Relaxed structures from a DFT study of an O vacancy near the interface of amorphous SiO2 on β-Ga2O3(-201)

They can include metastable forms and reference structures, such as a clean host or a free molecule. Learned potentials proposed many of the starting structures, and made any amorphous part.

A reaction's end (Ga60HO155Si33, charge +1), relaxed in r2SCAN:
249
Lattice="10.5862 0 0 0.3246 10.5813 0 0 0 27.0751" pbc="T T T"
Ga 4.097 6.85 0.302
Ga 7.994 0.608 0.374
Ga 10.263 2.902 0.647
Ga 1.756 4.778 0.693
O 9.783 1.118 0.847
O 3.509 5.182 0.851
O 5.821 7.189 0.904
O 8.05 9.411 0.905
O 1.426 3.041 1.126
O 8.961 6.543 1.057
O 2.072 0.339 1.222
Ga 6.375 8.854 1.321
O 10.762 8.893 1.276
O 6.945 1.652 1.422
O 3.035 8.013 1.392
O 4.117 2.396 1.485
O 6.293 4.49 1.468
O 5.138 10.128 1.533
O 9.072 3.866 1.592
O 0.835 5.984 1.71
Ga 4.555 4.107 2.219
Ga 0.149 0.093 2.285
Ga 5.319 1.229 2.345
Ga 7.44 3.25 2.313
Ga 6.582 6.121 2.333
Ga 9.03 8.476 2.281
Ga 2.474 2.109 2.408
Ga 1.475 7.564 2.43
Ga 3.523 9.624 2.416
Ga 9.688 5.473 2.542
O 7.196 8.013 2.985
O 0.788 1.536 3.327
O 1.704 9.332 3.338
O 9.525 10.066 3.281
O 2.977 3.693 3.411
O 5.075 5.697 3.394
O 10.032 7.299 3.425
O 3.485 0.759 3.463
O 5.782 2.888 3.467
O 7.949 5.323 3.46
O 6.359 0.12 3.662
O 8.521 2.293 3.68
O 4.527 8.564 3.693
O 10.703 4.397 3.755
O 2.308 6.563 3.808
Ga 8.032 0.616 4.187
Ga 10.222 2.693 4.205
Ga 1.835 4.839 4.223
Ga 4.039 6.891 4.263
Ga 6.191 9.058 4.263
Ga 1.536 9.442 5.227
Ga 3.407 0.952 5.298
Ga 5.594 3.089 5.27
Ga 7.773 5.223 5.298
Ga 9.929 7.338 5.287
O 5.08 1.426 5.899
O 7.272 3.563 5.903
O 9.451 5.673 5.912
O 1.015 7.798 5.876
O 3.204 9.864 5.872
O 0.043 0.049 6.029
O 6.585 6.419 6.036
O 8.728 8.526 6.02
O 7.88 0.725 6.078
O 2.251 2.149 6.095
O 10.079 2.822 6.083
O 4.438 4.278 6.072
O 1.668 4.936 6.096
O 3.848 7.056 6.111
O 6.017 9.176 6.095
Ga 6.1 0.369 7.118
Ga 0.675 1.577 7.082
Ga 8.295 2.466 7.105
Ga 2.884 3.701 7.082
Ga 10.498 4.562 7.098
Ga 5.053 5.8 7.092
Ga 2.075 6.693 7.074
Ga 7.205 7.926 7.101
Ga 4.23 8.811 7.115
Ga 9.393 10.055 7.06
O 9.489 1.23 8.124
O 1.09 3.325 8.144
O 3.272 5.446 8.099
O 0.541 6.088 8.148
O 5.451 7.556 8.093
O 2.682 8.217 8.133
O 7.608 9.685 8.104
O 4.859 10.367 8.137
O 6.756 1.876 8.21
O 8.955 3.965 8.184
O 1.674 0.509 8.342
O 8.234 6.833 8.331
O 10.4 8.97 8.296
O 3.905 2.671 8.363
O 6.081 4.735 8.361
Ga 9.937 7.283 8.843
Ga 3.357 0.999 8.87
Ga 7.774 5.151 8.924
Ga 1.507 9.405 8.884
Ga 5.584 3.076 8.983
Ga 3.089 5.591 9.93
Ga 5.292 7.643 9.937
Ga 9.33 1.374 9.984
Ga 0.915 3.44 9.996
Ga 7.448 9.808 9.954
O 4.788 5.972 10.479
O 6.978 8.107 10.458
O 9.138 10.275 10.458
O 0.43 1.781 10.598
O 2.589 3.941 10.56
O 4.181 8.902 10.644
O 3.235 1.22 10.732
O 9.811 7.321 10.709
O 1.319 9.48 10.739
O 7.623 5.192 10.805
O 2 6.814 10.755
O 5.994 0.332 10.929
O 5.475 3.18 10.889
O 10.351 4.568 10.944
O 8.216 2.417 11.082
Ga 7.991 7.021 11.646
Ga 0.478 6.184 11.698
Ga 10.185 9.193 11.652
Ga 4.604 10.469 11.66
Ga 5.738 4.951 11.796
Ga 2.675 8.377 11.751
Ga 1.463 0.731 11.905
Ga 3.545 2.916 11.862
Ga 6.587 1.871 11.968
Ga 8.781 4.056 11.959
O 8.611 8.652 12.515
O 6.374 6.477 12.643
O 3.035 10.066 12.647
O 10.412 0.154 12.715
O 4.778 1.568 12.832
O 4.205 4.434 12.849
O 0.719 7.877 12.835
O 2.008 2.327 12.887
O 9.008 5.896 12.948
O 1.466 5.176 12.983
O 3.71 7.353 12.973
O 6.977 3.627 13.163
O 7.463 0.711 13.314
O 9.718 2.993 13.343
Ga 7.199 9.44 13.406
Ga 9.203 1.224 13.501
Ga 3.137 5.758 13.599
Ga 0.874 3.552 13.675
Ga 5.48 7.755 13.711
H 4.644 1.512 13.787
Si 8.471 6.505 14.449
Si 0.596 7.851 14.468
O 7.445 7.736 14.601
Si 7.009 3.833 14.818
O 1.746 6.844 15.024
O 0.899 9.352 14.966
O 9.861 7.132 15.06
O 7.886 5.148 15.17
O 4.81 7.269 15.344
O 0.787 4.172 15.402
O 9.333 0.507 15.488
O 7.642 2.475 15.478
O 5.521 3.934 15.486
O 3.182 5.14 15.66
Si 1.542 5.477 15.928
Si 0.546 10.45 16.081
O 1.209 1.139 16.256
Si 8.105 1.238 16.392
O 3.284 2.752 16.389
Si 4.207 4.077 16.408
Si 4.846 8.013 16.737
O 3.914 9.371 16.822
O 6.906 0.269 16.858
O 6.373 8.437 17.146
Si 2.157 2.006 17.287
O 0.958 5.933 17.332
O 0.439 9.626 17.441
O 8.93 1.683 17.684
O 4.5 4.535 17.934
O 4.229 7.101 17.945
Si 6.764 9.738 18.005
O 8.075 4.097 18.147
O 3.046 1.053 18.213
O 1.316 2.958 18.292
Si 3.818 10.101 18.282
O 9.129 6.389 18.638
Si 10.75 6.262 18.71
Si 8.452 2.694 18.849
Si 4.863 5.891 18.799
O 6.466 6.104 18.785
O 5.375 10.113 18.812
Si 0.972 9.221 18.93
O 8.007 9.495 19.018
Si 7.891 5.431 19.063
O 2.567 9.439 19.101
O 0.717 7.667 19.234
O 7.086 2.138 19.527
Si 0.632 3.447 19.701
O 0.54 5.059 19.702
O 9.73 2.813 19.819
O 10.55 10.096 19.856
O 4.286 5.903 20.307
Si 9.002 9.774 20.284
O 7.91 4.944 20.604
Si 6.935 1.532 21.041
O 1.412 3.057 21.031
O 8.096 0.428 21.119
O 5.483 0.863 21.263
O 9.103 8.529 21.311
O 3.309 10.27 21.712
Si 4.386 5.592 21.919
O 7.318 2.728 22.049
Si 7.299 4.347 21.992
O 5.737 4.729 22.118
Si 4.131 0.805 22.155
O 3.544 2.291 22.15
Si 2.34 3.331 22.325
O 3.03 4.792 22.322
O 0.882 8.778 22.536
Si 9.823 8.645 22.773
Si 2.16 9.77 22.816
O 4.508 6.874 22.905
O 8.262 4.92 23.144
O 1.186 0.581 23.284
O 9.279 10 23.496
O 9.313 7.338 23.583
O 4.544 0.51 23.688
O 1.469 3.09 23.696
O 3.06 9.185 24.02
Si 8.257 6.21 24.124
O 6.718 6.622 24.243
Si 0.925 1.717 24.381
Si 5.212 7.177 24.373
O 5.529 8.758 24.638
Si 4.402 9.887 24.643
O 9.932 1.601 24.735
Si 8.996 0.246 24.887
O 8.703 5.784 25.601
O 4.269 6.68 25.574
O 7.678 0.734 25.654
O 1.678 1.422 25.802
O 9.918 9.703 25.914
O 4.082 10.456 26.126
O 10.805 7.229 26.312
O 1.797 9.371 26.334
Si 2.258 0.165 26.664
O 10.703 4.638 26.717
Si 0.363 8.78 26.696
Si 9.77 6.04 26.763

A reaction's end (Ga60HO155Si33, charge +1), relaxed in r2SCAN:
249
Lattice="10.5862 0 0 0.3246 10.5813 0 0 0 27.0751" pbc="T T T"
Ga 4.086 6.853 0.297
Ga 7.986 0.615 0.369
Ga 10.254 2.909 0.641
Ga 1.747 4.782 0.691
O 9.774 1.126 0.844
O 3.5 5.186 0.852
O 5.811 7.194 0.899
O 8.04 9.416 0.897
O 1.415 3.047 1.127
O 8.953 6.551 1.056
O 2.063 0.343 1.222
Ga 6.366 8.859 1.31
O 10.752 8.899 1.271
O 6.937 1.658 1.419
O 3.026 8.016 1.388
O 4.106 2.403 1.482
O 6.284 4.499 1.464
O 5.128 10.132 1.528
O 9.065 3.873 1.59
O 0.826 5.989 1.706
Ga 4.545 4.114 2.216
Ga 0.14 0.098 2.281
Ga 5.309 1.234 2.337
Ga 7.431 3.259 2.308
Ga 6.572 6.129 2.33
Ga 9.022 8.478 2.274
Ga 2.464 2.115 2.407
Ga 1.468 7.567 2.428
Ga 3.513 9.628 2.41
Ga 9.681 5.479 2.54
O 7.187 8.018 2.978
O 0.778 1.541 3.326
O 1.695 9.334 3.333
O 9.512 10.073 3.271
O 2.968 3.697 3.414
O 5.067 5.703 3.393
O 10.025 7.304 3.424
O 3.475 0.764 3.458
O 5.772 2.897 3.461
O 7.941 5.33 3.458
O 6.346 0.128 3.655
O 8.51 2.304 3.678
O 4.515 8.567 3.689
O 10.696 4.406 3.757
O 2.298 6.566 3.808
Ga 8.019 0.624 4.172
Ga 10.213 2.702 4.2
Ga 1.828 4.843 4.231
Ga 4.029 6.896 4.264
Ga 6.18 9.064 4.253
Ga 1.529 9.442 5.22
Ga 3.396 0.962 5.29
Ga 5.576 3.106 5.26
Ga 7.763 5.232 5.295
Ga 9.925 7.334 5.285
O 5.068 1.441 5.891
O 7.256 3.572 5.9
O 9.441 5.674 5.918
O 1.007 7.802 5.88
O 3.194 9.874 5.866
O 0.026 0.056 6.001
O 6.572 6.431 6.025
O 8.714 8.527 6
O 7.864 0.733 6.064
O 2.241 2.163 6.083
O 10.068 2.832 6.083
O 4.423 4.293 6.067
O 1.658 4.946 6.106
O 3.835 7.063 6.114
O 6.005 9.186 6.085
Ga 9.383 10.053 7.025
Ga 6.086 0.38 7.102
Ga 0.666 1.583 7.057
Ga 8.279 2.475 7.092
Ga 2.874 3.711 7.086
Ga 10.488 4.57 7.117
Ga 5.04 5.815 7.089
Ga 2.064 6.7 7.092
Ga 7.193 7.931 7.086
Ga 4.22 8.822 7.111
O 9.47 1.226 8.096
O 3.267 5.449 8.116
O 5.441 7.575 8.091
O 2.673 8.232 8.132
O 7.598 9.691 8.08
O 4.853 10.382 8.129
O 6.752 1.876 8.218
O 1.09 3.332 8.153
O 8.935 3.962 8.195
O 0.524 6.102 8.155
O 1.645 0.508 8.304
O 6.079 4.759 8.34
O 8.23 6.843 8.321
O 10.377 8.976 8.281
O 3.902 2.674 8.35
Ga 3.327 1.002 8.849
Ga 7.763 5.17 8.924
Ga 9.923 7.296 8.858
Ga 1.483 9.412 8.873
Ga 5.578 3.102 8.963
Ga 9.326 1.347 9.933
Ga 5.276 7.683 9.938
Ga 7.453 9.783 9.916
Ga 0.958 3.432 10.014
Ga 3.124 5.561 9.959
O 6.991 8.082 10.437
O 4.813 6.002 10.492
O 9.133 10.256 10.458
O 0.395 1.787 10.587
O 2.63 3.916 10.608
O 3.124 1.196 10.678
O 2.024 6.816 10.736
O 9.798 7.333 10.735
O 4.2 8.957 10.662
O 1.284 9.457 10.723
O 5.584 3.256 10.838
O 7.65 5.203 10.816
O 10.377 4.595 10.91
O 6.072 0.167 11.104
O 8.306 2.309 11.252
Ga 4.203 0.018 11.711
Ga 0.522 6.189 11.68
Ga 7.983 7.043 11.677
Ga 2.683 8.409 11.703
Ga 10.161 9.167 11.689
Ga 5.742 4.983 11.826
Ga 1.428 0.729 11.894
Ga 8.812 4.113 11.933
Ga 3.522 2.897 12.017
Ga 6.41 1.961 12.061
O 8.541 8.669 12.576
O 2.966 10.062 12.647
O 10.36 0.167 12.69
O 4.697 1.594 12.738
O 6.396 6.522 12.677
O 0.687 7.855 12.842
O 1.922 2.33 12.891
O 4.209 4.485 12.868
O 3.707 7.386 12.935
Ga 9.088 1.397 12.971
O 1.477 5.187 12.99
O 9.003 5.89 12.966
Ga 7.042 9.678 13.019
O 6.941 3.638 13.191
O 7.401 0.804 13.31
O 9.698 3.098 13.332
Ga 3.142 5.805 13.623
Ga 5.447 7.864 13.615
Ga 0.859 3.576 13.714
Si 8.59 6.319 14.518
Si 0.638 7.823 14.478
O 7.504 7.512 14.802
Si 7.018 3.733 14.857
O 1.82 6.829 15.016
O 0.922 9.316 14.967
O 9.945 7.024 15.094
O 8.011 4.977 15.216
O 4.839 7.336 15.271
O 0.804 4.2 15.432
O 7.632 2.377 15.488
O 9.289 0.31 15.623
O 5.555 3.928 15.551
O 3.226 5.129 15.714
H 7.322 7.745 15.737
Si 1.596 5.478 15.964
Si 0.516 10.378 16.114
O 1.185 1.071 16.317
Si 8.115 1.144 16.4
O 3.262 2.729 16.43
Si 4.221 4.024 16.448
Si 4.823 8.003 16.703
O 3.901 9.348 16.838
O 6.862 0.249 16.908
O 6.389 8.406 17.085
Si 2.15 1.944 17.315
O 1.012 5.967 17.359
O 0.515 9.479 17.446
O 8.899 1.651 17.706
O 4.251 7.046 17.887
O 4.518 4.486 17.977
Si 6.762 9.699 18.014
O 3.064 1.009 18.245
O 8.085 4.09 18.151
O 1.306 2.893 18.324
Si 3.815 10.053 18.313
O 9.15 6.375 18.628
Si 10.773 6.237 18.736
Si 8.431 2.676 18.847
Si 4.885 5.866 18.79
O 6.487 6.105 18.766
O 5.372 9.997 18.838
Si 0.993 9.156 18.96
O 8.007 9.422 19.013
Si 7.908 5.421 19.064
O 2.587 9.38 19.149
O 0.734 7.614 19.332
O 7.051 2.159 19.531
Si 0.61 3.395 19.715
O 0.532 5.007 19.699
O 9.7 2.786 19.836
O 10.551 10.064 19.838
O 4.31 5.925 20.298
Si 9.003 9.751 20.269
O 7.91 4.95 20.609
Si 6.927 1.53 21.033
O 8.086 0.42 21.076
O 1.387 3.021 21.055
O 5.477 0.856 21.264
O 9.096 8.525 21.319
O 3.3 10.275 21.72
Si 4.386 5.591 21.907
Si 7.298 4.34 21.991
O 7.321 2.719 22.051
O 5.733 4.72 22.113
Si 4.127 0.805 22.16
O 3.546 2.292 22.161
Si 2.335 3.328 22.325
O 3.023 4.79 22.288
O 0.872 8.786 22.547
Si 9.811 8.651 22.779
Si 2.152 9.774 22.822
O 4.501 6.866 22.904
O 8.255 4.919 23.146
O 1.183 0.587 23.296
O 9.266 10.014 23.491
O 9.298 7.348 23.594
O 4.545 0.504 23.691
O 1.476 3.099 23.708
O 3.053 9.184 24.022
Si 8.246 6.21 24.125
O 6.705 6.615 24.246
Si 0.922 1.728 24.387
Si 5.199 7.17 24.372
O 5.518 8.75 24.647
Si 4.396 9.884 24.645
O 9.927 1.613 24.737
Si 8.99 0.258 24.882
O 8.693 5.784 25.603
O 4.253 6.672 25.572
O 7.671 0.745 25.651
O 1.67 1.431 25.81
O 9.911 9.711 25.908
O 4.074 10.459 26.127
O 10.794 7.236 26.308
O 1.788 9.377 26.332
Si 2.25 0.169 26.664
O 10.696 4.643 26.715
Si 0.353 8.787 26.691
Si 9.761 6.045 26.761

A reaction's end (Ga60HO155Si33, charge +1), relaxed in r2SCAN:
249
Lattice="10.5862 0 0 0.3246 10.5813 0 0 0 27.0751" pbc="T T T"
Ga 4.096 6.845 0.299
Ga 7.993 0.605 0.368
Ga 10.261 2.902 0.636
Ga 1.756 4.775 0.689
O 9.78 1.119 0.844
O 3.509 5.178 0.857
O 5.818 7.184 0.907
O 8.049 9.407 0.9
O 1.421 3.042 1.129
O 8.965 6.544 1.054
O 2.069 0.338 1.224
Ga 6.375 8.85 1.314
O 10.761 8.892 1.271
O 6.944 1.647 1.42
O 3.036 8.008 1.391
O 4.114 2.392 1.484
O 6.291 4.489 1.47
O 5.136 10.122 1.531
O 9.073 3.864 1.591
O 0.838 5.98 1.709
Ga 4.553 4.102 2.22
Ga 0.15 0.09 2.276
Ga 5.316 1.224 2.339
Ga 7.439 3.246 2.306
Ga 6.579 6.119 2.335
Ga 9.033 8.47 2.274
Ga 2.471 2.105 2.406
Ga 1.477 7.559 2.428
Ga 3.522 9.618 2.413
Ga 9.691 5.472 2.536
O 7.197 8.011 2.983
O 0.787 1.531 3.325
O 1.705 9.325 3.335
O 9.523 10.064 3.271
O 2.978 3.687 3.416
O 5.079 5.691 3.406
O 10.039 7.298 3.424
O 3.484 0.753 3.463
O 5.779 2.883 3.464
O 7.953 5.33 3.458
O 6.353 0.117 3.658
O 8.518 2.294 3.676
O 4.525 8.558 3.698
O 10.705 4.4 3.756
O 2.309 6.561 3.812
Ga 8.029 0.613 4.17
Ga 10.222 2.695 4.19
Ga 1.838 4.836 4.228
Ga 4.04 6.886 4.27
Ga 6.191 9.054 4.259
Ga 1.541 9.43 5.221
Ga 3.411 0.943 5.296
Ga 5.589 3.089 5.265
Ga 7.771 5.232 5.293
Ga 9.941 7.327 5.285
O 5.081 1.424 5.903
O 7.269 3.569 5.89
O 9.451 5.667 5.917
O 1.023 7.792 5.888
O 3.205 9.857 5.875
O 0.042 0.042 6.008
O 6.584 6.422 6.044
O 8.734 8.514 6.011
O 7.878 0.722 6.058
O 2.259 2.144 6.093
O 10.085 2.823 6.073
O 4.439 4.269 6.086
O 1.675 4.934 6.102
O 3.849 7.046 6.125
O 6.018 9.171 6.093
Ga 9.395 10.045 7.034
Ga 6.102 0.366 7.117
Ga 0.678 1.571 7.056
Ga 8.293 2.468 7.069
Ga 2.888 3.689 7.094
Ga 10.504 4.558 7.099
Ga 5.056 5.796 7.104
Ga 2.081 6.683 7.093
Ga 7.209 7.927 7.103
Ga 4.236 8.804 7.114
O 9.483 1.225 8.081
O 1.105 3.331 8.145
O 3.276 5.423 8.121
O 5.45 7.566 8.114
O 7.623 9.683 8.084
O 4.857 10.357 8.137
O 6.776 1.879 8.199
O 8.956 3.947 8.189
O 0.541 6.084 8.15
O 2.697 8.21 8.157
O 1.657 0.502 8.317
O 8.244 6.834 8.33
O 10.407 8.97 8.295
O 3.909 2.646 8.386
O 6.088 4.739 8.355
Ga 9.944 7.283 8.848
Ga 3.341 0.975 8.873
Ga 7.78 5.153 8.918
Ga 1.511 9.402 8.877
Ga 5.595 3.073 8.977
Ga 9.297 1.383 9.91
Ga 7.473 9.816 9.935
Ga 0.944 3.469 9.998
Ga 3.127 5.52 9.962
Ga 5.29 7.679 9.961
O 6.993 8.12 10.444
O 9.174 10.273 10.431
O 0.379 1.817 10.537
O 4.795 6.004 10.498
O 2.634 3.873 10.615
O 3.088 1.075 10.725
O 2.011 6.768 10.74
O 9.838 7.346 10.716
O 6.015 0.383 10.807
O 7.66 5.204 10.799
O 4.215 8.937 10.77
O 1.385 9.476 10.757
O 5.565 3.25 10.852
O 10.365 4.594 10.926
O 8.303 2.311 11.26
Ga 0.489 6.176 11.717
Ga 7.993 7.053 11.651
Ga 2.683 8.291 11.714
Ga 10.198 9.182 11.652
Ga 4.681 10.568 11.679
Ga 1.413 0.778 11.781
Ga 5.741 4.955 11.81
Ga 6.443 1.898 12.019
Ga 3.546 2.882 12.046
Ga 8.784 4.131 11.978
O 8.613 8.678 12.514
O 6.378 6.499 12.62
O 10.407 0.185 12.655
O 4.721 1.548 12.736
O 2.977 10.064 12.744
O 0.741 7.877 12.837
O 1.933 2.3 12.895
O 4.209 4.47 12.879
O 9.017 5.928 12.949
Ga 9.1 1.381 12.983
O 1.483 5.174 13.004
O 3.694 7.38 13.009
O 6.959 3.652 13.171
O 7.43 0.729 13.29
O 9.706 3.086 13.332
Ga 7.214 9.483 13.426
Ga 0.86 3.562 13.716
Ga 3.144 5.779 13.669
Ga 5.521 7.763 13.726
H 2.941 10.075 13.71
Si 8.472 6.505 14.465
Si 0.604 7.862 14.479
O 7.439 7.731 14.6
Si 7.007 3.812 14.839
O 0.952 9.368 14.94
O 1.742 6.842 15.043
O 9.859 7.157 15.061
O 7.893 5.142 15.164
O 4.798 7.27 15.334
O 0.772 4.186 15.432
O 7.651 2.463 15.478
O 5.525 3.945 15.518
O 9.277 0.356 15.584
O 3.179 5.137 15.681
Si 1.54 5.48 15.963
Si 0.497 10.418 16.097
O 1.168 1.114 16.279
Si 8.103 1.2 16.376
O 3.244 2.752 16.406
Si 4.2 4.051 16.425
Si 4.838 8.004 16.738
O 3.896 9.356 16.821
O 6.855 0.291 16.869
O 6.362 8.435 17.137
Si 2.124 1.984 17.296
O 0.96 5.947 17.363
O 0.502 9.518 17.422
O 8.899 1.68 17.686
O 4.22 7.081 17.934
O 4.487 4.516 17.952
Si 6.747 9.744 17.995
O 8.073 4.108 18.148
O 3.022 1.033 18.216
O 1.29 2.937 18.307
Si 3.806 10.085 18.287
Si 10.746 6.255 18.746
O 9.127 6.396 18.657
Si 8.428 2.693 18.839
Si 4.857 5.879 18.8
O 6.458 6.104 18.783
O 5.359 10.093 18.816
Si 0.985 9.184 18.938
O 7.994 9.492 19.004
Si 7.885 5.435 19.068
O 2.578 9.409 19.127
O 0.726 7.641 19.3
O 7.056 2.163 19.529
Si 0.603 3.423 19.713
O 0.522 5.035 19.719
O 9.698 2.803 19.827
O 10.547 10.089 19.82
O 4.284 5.905 20.309
Si 8.999 9.779 20.258
O 7.894 4.951 20.61
Si 6.929 1.537 21.033
O 1.389 3.034 21.044
O 8.098 0.439 21.091
O 5.481 0.86 21.266
O 9.097 8.542 21.299
O 3.302 10.274 21.716
Si 4.376 5.587 21.919
Si 7.289 4.344 21.994
O 7.313 2.725 22.055
O 5.725 4.723 22.128
Si 4.128 0.806 22.155
O 3.539 2.291 22.155
Si 2.329 3.326 22.324
O 3.016 4.789 22.313
O 0.873 8.785 22.534
Si 9.812 8.653 22.76
Si 2.153 9.772 22.816
O 4.497 6.868 22.909
O 8.253 4.919 23.146
O 1.18 0.581 23.294
O 9.269 10.008 23.489
O 9.3 7.347 23.573
O 4.542 0.507 23.688
O 1.466 3.092 23.703
O 3.052 9.185 24.02
Si 8.25 6.214 24.116
O 6.711 6.624 24.246
Si 0.918 1.721 24.385
Si 5.203 7.172 24.372
O 5.516 8.753 24.648
Si 4.394 9.886 24.642
O 9.925 1.605 24.74
Si 8.99 0.248 24.881
O 8.703 5.791 25.595
O 4.262 6.668 25.575
O 7.672 0.732 25.652
O 1.667 1.428 25.81
O 9.916 9.703 25.908
O 4.076 10.462 26.125
O 0.222 7.229 26.308
O 1.795 9.373 26.335
Si 2.253 0.168 26.663
O 10.702 4.638 26.714
Si 0.361 8.782 26.689
Si 9.77 6.042 26.755
